Relaxed structures: Pt2Al3 with Au on 2 of 8 Pt sites

The cell and atoms relaxed within their starting symmetry. The learned potential PET-MAD chose the sites of any additives.

The crystal (Al6AuPt3), relaxed in r2SCAN:
{"group": "Cm", "cell": {"a": 12.739, "b": 4.248, "c": 7.369, "beta": 125.29}, "sites": [["Al", "2a", 0.1778, 0.5, 0.9996], ["Al", "2a", 0.1789, 0, 0.5243], ["Al", "2a", 0.3245, 0, 0.9955], ["Al", "2a", 0.3301, 0.5, 0.4929], ["Al", "2a", 0.4848, 0.5, 0.981], ["Al", "2a", 0.493, 0, 0.4967], ["Au", "2a", 0.0895, 0.5, 0.2547], ["Pt", "2a", 0.0846, 0, 0.7523], ["Pt", "2a", 0.4172, 0, 0.7517], ["Pt", "2a", 0.4196, 0.5, 0.2513]]}
